Relaxed structures: R-3m PtCoO2(0001) on Cmcm CaPtO3(110)

11 cells of PtCoO2(0001) on 2 of CaPtO3(110), with [41-50] along [001]; the film is strained by +3.5% and −2.6% in the plane and +0.1% along its normal. The learned potential PET-MAD placed the film on the substrate, for up to three pairs of terminations. DFT then relaxed up to 6 Å on each side of the interface, with the rest of the substrate held and the rest of the film rigid, and the same atoms of each slab alone.

The interface (32 Ca, 22 Co, 140 O and 54 Pt atoms), relaxed in r2SCAN+rVV10:
248
Lattice="0 7.3569 0 -10.3379 0 0 0 0 48" pbc="T T F"
O -7.044 3.848 6.679
O -1.875 3.848 6.679
O -7.042 7.208 6.678
O -1.873 7.208 6.678
Ca -5.908 1.849 7.101
Ca -0.739 1.849 7.101
O -9.153 5.524 7.395
O -3.984 5.524 7.395
Pt -8.517 3.723 7.856
Pt -3.348 3.723 7.856
Pt -8.515 7.325 7.855
Pt -3.346 7.325 7.855
Ca -6.093 5.526 8.124
Ca -0.924 5.526 8.124
O -7.856 1.846 8.152
O -2.688 1.846 8.152
O -5.223 0.323 8.897
O -0.054 0.323 8.897
O -5.221 3.361 8.896
O -0.052 3.361 8.896
O -8.089 3.976 9.778
O -2.92 3.976 9.778
O -8.092 7.058 9.777
O -2.923 7.058 9.777
Ca -6.867 1.84 10.139
Ca -1.698 1.84 10.139
O -5.356 5.518 10.45
O -0.187 5.518 10.45
Pt -9.776 3.679 10.813
Pt -4.607 3.679 10.813
Pt -9.777 7.355 10.813
Pt -4.607 7.355 10.813
O -9.006 1.838 11.088
O -3.837 1.838 11.088
Ca -7.371 5.518 11.509
Ca -2.202 5.518 11.509
O -6.296 0.347 11.928
O -1.127 0.347 11.928
O -6.296 3.331 11.928
O -1.127 3.331 11.928
O -9.044 4.026 12.701
O -3.875 4.026 12.701
O -9.044 7.009 12.701
O -3.875 7.009 12.701
Ca -7.898 1.839 13.066
Ca -2.729 1.839 13.066
O -6.342 5.518 13.562
O -1.173 5.518 13.562
Pt -5.563 0 13.811
Pt -0.394 0 13.811
Pt -5.563 3.679 13.811
Pt -0.394 3.679 13.811
O -9.953 1.839 14.06
O -4.784 1.839 14.06
Ca -8.398 5.518 14.556
Ca -3.228 5.518 14.556
O -7.251 0.347 14.921
O -2.082 0.347 14.921
O -7.251 3.331 14.921
O -2.082 3.331 14.921
O -9.999 4.026 15.694
O -4.83 4.026 15.694
O -9.999 7.009 15.694
O -4.83 7.009 15.694
Ca -8.853 1.839 16.06
Ca -3.684 1.839 16.06
O -7.297 5.518 16.556
O -2.128 5.518 16.556
Pt -6.518 0 16.804
Pt -1.349 0 16.804
Pt -6.518 3.679 16.804
Pt -1.349 3.679 16.804
O -5.739 1.839 17.053
O -0.57 1.839 17.053
Ca -9.352 5.518 17.549
Ca -4.184 5.518 17.549
O -8.206 0.347 17.915
O -3.037 0.347 17.915
O -8.206 3.331 17.915
O -3.037 3.331 17.915
O -5.785 4.026 18.687
O -0.616 4.026 18.687
O -5.785 7.009 18.687
O -0.616 7.009 18.687
Ca -9.808 1.839 19.053
Ca -4.639 1.839 19.053
O -8.252 5.518 19.549
O -3.083 5.518 19.549
Pt -7.473 0 19.798
Pt -2.304 0 19.798
Pt -7.473 3.679 19.798
Pt -2.304 3.679 19.798
O -6.694 1.839 20.046
O -1.525 1.839 20.046
Ca -10.307 5.518 20.543
Ca -5.138 5.518 20.543
O -9.161 0.347 20.908
O -3.992 0.347 20.908
O -9.161 3.331 20.908
O -3.992 3.331 20.908
O -6.74 4.026 21.681
O -1.571 4.026 21.681
O -6.74 7.009 21.681
O -1.571 7.009 21.681
Ca -5.594 1.839 22.046
Ca -0.425 1.839 22.046
O -9.207 5.518 22.543
O -4.038 5.518 22.543
Pt -8.428 0 22.791
Pt -3.259 0 22.791
Pt -8.428 3.679 22.791
Pt -3.259 3.679 22.791
O -7.649 1.839 23.04
O -2.48 1.839 23.04
Ca -6.093 5.518 23.536
Ca -0.925 5.518 23.536
O -10.116 0.347 23.902
O -4.947 0.347 23.902
O -10.116 3.331 23.902
O -4.947 3.331 23.902
O -7.705 4.018 24.663
O -2.534 4.019 24.667
O -7.691 7.002 24.661
O -2.529 7.008 24.66
Ca -6.565 1.821 25.068
Ca -1.408 1.839 25.064
O -10.137 5.514 25.49
O -4.963 5.499 25.501
Pt -9.376 0 25.779
Pt -4.232 3.648 25.8
Pt -9.402 3.663 25.778
Pt -4.22 7.347 25.791
O -8.63 1.834 26.073
O -3.465 1.82 26.083
Ca -6.983 5.482 26.44
Ca -1.85 5.505 26.416
O -5.92 3.266 26.835
O -5.879 0.318 26.911
O -0.705 0.376 26.866
O -0.75 3.313 26.851
O -8.677 3.961 27.63
O -8.577 7.037 27.636
O -3.429 6.992 27.618
O -3.522 3.945 27.684
Ca -7.587 1.754 28.108
Ca -2.371 1.829 28.114
O -0.598 5.59 28.323
O -5.834 5.404 28.444
Pt -10.234 0.016 28.847
Pt -5.17 3.59 28.917
Pt -0.013 3.795 28.851
Pt -5.009 7.166 28.908
Ca -8.018 5.426 29.157
Ca -2.725 5.5 29.212
O -4.279 1.702 29.458
O -9.798 1.942 29.507
O -7.058 3.316 29.643
O -1.671 0.204 29.66
O -1.819 3.498 29.663
O -6.708 0.016 29.907
Pt -9.887 4.66 31.355
Pt -4.27 6.46 31.433
Pt -9.221 7.184 31.382
Pt -3.637 1.654 31.455
Pt -0.03 2.111 31.485
Pt -7.57 3.196 31.541
Pt -4.976 3.874 31.472
Pt -2.121 3.93 31.565
Pt -6.899 5.889 31.638
Pt -1.55 7.176 31.563
Pt -6.293 0.932 31.658
O -8.889 0.226 33.54
O -3.27 1.617 33.49
O -0.387 2.252 33.497
O -7.923 2.978 33.54
O -2.301 4.264 33.54
O -9.822 4.939 33.532
O -1.383 6.943 33.545
O -6.066 1.014 33.612
O -5.101 3.662 33.579
O -6.997 5.607 33.6
O -4.173 6.3 33.556
Co -4.476 0.535 34.51
Co -1.664 1.18 34.476
Co -9.184 1.841 34.486
Co -6.363 2.566 34.539
Co -3.54 3.198 34.508
Co -0.716 3.853 34.492
Co -8.26 4.527 34.517
Co -5.408 5.216 34.538
Co -2.605 5.866 34.504
Co -10.125 6.524 34.501
Co -7.314 7.218 34.529
O -2.901 0.103 35.464
O -0.095 0.764 35.461
O -7.616 1.448 35.477
O -4.78 2.119 35.479
O -1.958 2.761 35.458
O -9.487 3.429 35.465
O -6.671 4.139 35.491
O -3.836 4.78 35.48
O -1.031 5.43 35.467
O -8.555 6.119 35.477
O -5.722 6.812 35.483
Pt -2.91 0.097 37.473
Pt -0.091 0.765 37.473
Pt -7.609 1.434 37.473
Pt -4.79 2.103 37.473
Pt -1.97 2.772 37.473
Pt -9.489 3.441 37.473
Pt -6.669 4.109 37.473
Pt -3.85 4.778 37.473
Pt -1.03 5.447 37.473
Pt -8.549 6.116 37.473
Pt -5.73 6.785 37.473
O -2.914 0.093 39.444
O -0.095 0.762 39.444
O -7.613 1.431 39.444
O -4.794 2.1 39.444
O -1.974 2.768 39.444
O -9.493 3.437 39.444
O -6.673 4.106 39.444
O -3.854 4.775 39.444
O -1.034 5.444 39.444
O -8.553 6.112 39.444
O -5.734 6.781 39.444
Co -8.854 0.346 40.439
Co -6.034 1.015 40.439
Co -3.215 1.684 40.439
Co -0.395 2.352 40.439
Co -7.914 3.021 40.439
Co -5.094 3.69 40.439
Co -2.275 4.359 40.439
Co -9.793 5.028 40.439
Co -6.974 5.697 40.439
Co -4.154 6.365 40.439
Co -1.335 7.034 40.439
O -4.463 0.586 41.307
O -1.643 1.255 41.307
O -9.162 1.924 41.307
O -6.342 2.593 41.307
O -3.523 3.262 41.307
O -0.703 3.93 41.307
O -8.222 4.599 41.307
O -5.402 5.268 41.307
O -2.583 5.937 41.307
O -10.101 6.606 41.307
O -7.282 7.274 41.307

The strained slab of R-3m PtCoO2(0001) alone (22 Co, 44 O and 22 Pt atoms), relaxed in r2SCAN+rVV10:
88
Lattice="0 7.3569 0 -10.3379 0 0 0 0 23.04" pbc="T T F"
Pt -8.889 0.244 6.65
Pt -6.07 0.913 6.65
Pt -3.25 1.582 6.65
Pt -0.431 2.25 6.65
Pt -7.95 2.919 6.65
Pt -5.13 3.588 6.65
Pt -2.311 4.257 6.65
Pt -9.829 4.926 6.65
Pt -7.01 5.594 6.65
Pt -4.19 6.263 6.65
Pt -1.371 6.932 6.65
O -8.905 0.217 8.669
O -6.086 0.886 8.668
O -3.267 1.555 8.669
O -0.447 2.224 8.668
O -7.965 2.892 8.668
O -5.146 3.561 8.669
O -2.327 4.23 8.668
O -9.845 4.899 8.668
O -7.026 5.567 8.669
O -4.206 6.236 8.668
O -1.387 6.905 8.668
Co -4.51 0.465 9.631
Co -1.69 1.134 9.631
Co -9.209 1.803 9.631
Co -6.389 2.471 9.631
Co -3.57 3.14 9.631
Co -0.75 3.809 9.631
Co -8.269 4.478 9.631
Co -5.45 5.147 9.631
Co -2.63 5.816 9.631
Co -10.149 6.484 9.631
Co -7.329 7.153 9.631
O -2.934 0.044 10.599
O -0.115 0.713 10.599
O -7.633 1.381 10.599
O -4.814 2.05 10.599
O -1.994 2.719 10.599
O -9.513 3.388 10.599
O -6.693 4.057 10.599
O -3.874 4.726 10.599
O -1.054 5.394 10.599
O -8.573 6.063 10.599
O -5.754 6.732 10.599
Pt -2.938 0.039 12.601
Pt -0.118 0.708 12.601
Pt -7.637 1.377 12.601
Pt -4.817 2.046 12.601
Pt -1.998 2.715 12.601
Pt -9.517 3.383 12.601
Pt -6.697 4.052 12.601
Pt -3.878 4.721 12.601
Pt -1.058 5.39 12.601
Pt -8.577 6.059 12.601
Pt -5.757 6.728 12.601
O -2.942 0.036 14.572
O -0.122 0.705 14.572
O -7.641 1.373 14.572
O -4.821 2.042 14.572
O -2.002 2.711 14.572
O -9.52 3.38 14.572
O -6.701 4.049 14.572
O -3.881 4.718 14.572
O -1.062 5.386 14.572
O -8.581 6.055 14.572
O -5.761 6.724 14.572
Co -8.881 0.289 15.567
Co -6.062 0.958 15.567
Co -3.242 1.626 15.567
Co -0.423 2.295 15.567
Co -7.941 2.964 15.567
Co -5.122 3.633 15.567
Co -2.302 4.301 15.567
Co -9.821 4.97 15.567
Co -7.001 5.639 15.567
Co -4.182 6.308 15.567
Co -1.363 6.977 15.567
O -4.49 0.529 16.435
O -1.671 1.198 16.435
O -9.189 1.867 16.435
O -6.37 2.535 16.435
O -3.55 3.204 16.435
O -0.731 3.873 16.435
O -8.249 4.542 16.435
O -5.43 5.211 16.435
O -2.611 5.88 16.435
O -10.129 6.548 16.435
O -7.309 7.217 16.435

The interface (32 Ca, 22 Co, 140 O and 54 Pt atoms), relaxed in r2SCAN+rVV10:
248
Lattice="0 7.3569 0 -10.3379 0 0 0 0 50.4" pbc="T T F"
O -9.605 0.928 7.576
O -4.436 0.928 7.576
O -7.191 4.321 8.133
O -2.022 4.321 8.133
Ca -6.016 2.398 8.246
Ca -0.847 2.398 8.246
O -9.485 5.71 8.831
O -4.316 5.71 8.831
Pt -8.913 0.264 9.196
Pt -3.744 0.264 9.196
Pt -8.693 3.95 9.261
Pt -3.524 3.95 9.261
O -7.96 2.01 9.37
O -2.792 2.01 9.37
Ca -6.332 5.598 9.851
Ca -1.163 5.598 9.851
O -5.327 3.416 10.324
O -0.158 3.416 10.324
O -5.32 0.347 10.402
O -0.151 0.347 10.402
O -8.075 7.033 11.096
O -2.906 7.033 11.096
O -8.115 3.99 11.165
O -2.946 3.99 11.165
Ca -6.946 1.832 11.434
Ca -1.777 1.832 11.434
O -5.365 5.515 11.962
O -0.196 5.515 11.962
Pt -9.793 3.674 12.234
Pt -4.623 3.674 12.234
Pt -9.754 7.351 12.243
Pt -4.585 7.351 12.243
O -8.997 1.837 12.47
O -3.828 1.837 12.47
Ca -7.418 5.553 12.943
Ca -2.249 5.553 12.943
O -6.296 0.347 13.336
O -1.127 0.347 13.336
O -6.296 3.331 13.336
O -1.127 3.331 13.336
O -9.044 4.026 14.109
O -3.875 4.026 14.109
O -9.044 7.009 14.109
O -3.875 7.009 14.109
Ca -7.898 1.839 14.474
Ca -2.729 1.839 14.474
O -6.342 5.518 14.971
O -1.173 5.518 14.971
Pt -5.563 0 15.219
Pt -0.394 0 15.219
Pt -5.563 3.679 15.219
Pt -0.394 3.679 15.219
O -9.953 1.839 15.468
O -4.784 1.839 15.468
Ca -8.398 5.518 15.964
Ca -3.228 5.518 15.964
O -7.251 0.347 16.33
O -2.082 0.347 16.33
O -7.251 3.331 16.33
O -2.082 3.331 16.33
O -9.999 4.026 17.102
O -4.83 4.026 17.102
O -9.999 7.009 17.102
O -4.83 7.009 17.102
Ca -8.853 1.839 17.468
Ca -3.684 1.839 17.468
O -7.297 5.518 17.964
O -2.128 5.518 17.964
Pt -6.518 0 18.213
Pt -1.349 0 18.213
Pt -6.518 3.679 18.213
Pt -1.349 3.679 18.213
O -5.739 1.839 18.461
O -0.57 1.839 18.461
Ca -9.352 5.518 18.957
Ca -4.184 5.518 18.957
O -8.206 0.347 19.323
O -3.037 0.347 19.323
O -8.206 3.331 19.323
O -3.037 3.331 19.323
O -5.785 4.026 20.096
O -0.616 4.026 20.096
O -5.785 7.009 20.096
O -0.616 7.009 20.096
Ca -9.808 1.839 20.461
Ca -4.639 1.839 20.461
O -8.252 5.518 20.957
O -3.083 5.518 20.957
Pt -7.473 0 21.206
Pt -2.304 0 21.206
Pt -7.473 3.679 21.206
Pt -2.304 3.679 21.206
O -6.694 1.839 21.454
O -1.525 1.839 21.454
Ca -10.307 5.518 21.951
Ca -5.138 5.518 21.951
O -9.161 0.347 22.317
O -3.992 0.347 22.317
O -9.161 3.331 22.317
O -3.992 3.331 22.317
O -6.74 4.026 23.089
O -1.571 4.026 23.089
O -6.74 7.009 23.089
O -1.571 7.009 23.089
Ca -5.594 1.839 23.455
Ca -0.425 1.839 23.455
O -9.207 5.518 23.951
O -4.038 5.518 23.951
Pt -8.428 0 24.199
Pt -3.259 0 24.199
Pt -8.428 3.679 24.199
Pt -3.259 3.679 24.199
O -7.649 1.839 24.448
O -2.48 1.839 24.448
Ca -6.093 5.518 24.944
Ca -0.925 5.518 24.944
O -10.116 0.347 25.31
O -4.947 0.347 25.31
O -10.116 3.331 25.31
O -4.947 3.331 25.31
O -7.684 4.002 26.065
O -2.509 4.018 26.066
O -7.684 6.997 26.061
O -2.538 7.016 26.073
Ca -1.369 1.829 26.447
Ca -6.543 1.841 26.491
O -10.099 5.482 26.881
O -4.949 5.51 26.933
Pt -9.361 3.631 27.195
Pt -4.199 3.665 27.207
Pt -9.363 7.326 27.172
Pt -4.2 7.346 27.22
O -3.412 1.829 27.435
O -8.598 1.796 27.5
Ca -7.003 5.457 27.814
Ca -1.775 5.49 27.845
O -0.685 3.291 28.294
O -5.893 3.398 28.281
O -0.668 0.33 28.37
O -5.872 0.185 28.514
O -8.489 6.898 28.875
O -3.31 6.934 28.942
O -8.572 3.905 29.038
O -3.426 4.02 29.045
Ca -2.176 1.8 29.462
Ca -7.571 1.631 29.577
O -0.506 5.562 29.818
O -4.291 1.873 29.991
Pt -10.204 3.762 30.31
Pt -10.088 7.328 30.328
Pt -4.9 0.116 30.393
Pt -5.025 3.608 30.363
Ca -7.79 5.231 30.62
Ca -2.648 5.383 30.592
O -9.635 1.927 30.941
O -5.588 5.566 30.949
O -6.822 3.143 31.101
O -1.634 3.431 31.138
O -8.284 7.271 31.215
O -3.223 0.015 31.501
Pt -5.503 0.74 32.941
Pt -4.415 3.401 32.915
Pt -9.425 4.552 32.874
Pt -0.518 6.915 32.868
Pt -9.862 1.994 32.968
Pt -7.074 2.909 33.026
Pt -6.012 5.504 33.009
Pt -2.712 1.251 33.097
Pt -1.675 3.805 33.058
Pt -8.174 7.265 33.11
Pt -3.362 6.203 33.179
O -10.012 2.049 35.011
O -7.212 2.731 35.039
O -9.108 4.727 35.021
O -6.258 5.411 35.021
O -0.628 6.734 35.035
O -8.138 0.027 35.091
O -5.35 0.729 35.065
O -2.507 1.424 35.073
O -4.381 3.377 35.06
O -1.593 4.049 35.057
O -3.448 5.998 35.127
Co -9.728 0.461 36.008
Co -6.909 1.141 36.022
Co -4.093 1.805 36.025
Co -1.257 2.477 36.011
Co -8.788 3.147 35.994
Co -5.966 3.808 36.003
Co -3.148 4.449 36.047
Co -0.323 5.15 35.998
Co -7.852 5.807 36.007
Co -5.037 6.484 36.025
Co -2.198 7.149 36.02
O -3.785 0.212 36.983
O -0.961 0.885 36.971
O -8.491 1.562 36.975
O -5.669 2.233 36.98
O -2.833 2.872 36.992
O -0.019 3.562 36.971
O -7.545 4.223 36.969
O -4.735 4.892 36.984
O -1.895 5.566 36.984
O -9.424 6.231 36.974
O -6.608 6.904 36.981
Pt -3.781 0.219 38.978
Pt -0.961 0.888 38.978
Pt -8.48 1.556 38.978
Pt -5.66 2.225 38.978
Pt -2.841 2.894 38.978
Pt -0.022 3.563 38.978
Pt -7.54 4.232 38.978
Pt -4.721 4.901 38.978
Pt -1.901 5.569 38.978
Pt -9.42 6.238 38.978
Pt -6.6 6.907 38.978
O -3.777 0.223 40.949
O -0.958 0.891 40.949
O -8.476 1.56 40.949
O -5.657 2.229 40.949
O -2.837 2.898 40.949
O -0.018 3.567 40.949
O -7.536 4.235 40.949
O -4.717 4.904 40.949
O -1.897 5.573 40.949
O -9.416 6.242 40.949
O -6.596 6.91 40.949
Co -5.356 0.638 41.944
Co -2.537 1.307 41.944
Co -10.055 1.976 41.944
Co -7.236 2.645 41.944
Co -4.416 3.314 41.944
Co -1.597 3.982 41.944
Co -9.115 4.651 41.944
Co -6.296 5.32 41.944
Co -3.476 5.989 41.944
Co -0.657 6.658 41.944
Co -8.175 7.327 41.944
O -9.747 0.398 42.813
O -6.928 1.067 42.813
O -4.108 1.736 42.813
O -1.289 2.404 42.813
O -8.807 3.073 42.813
O -5.988 3.742 42.813
O -3.168 4.411 42.813
O -0.349 5.08 42.813
O -7.867 5.748 42.813
O -5.048 6.417 42.813
O -2.228 7.086 42.813
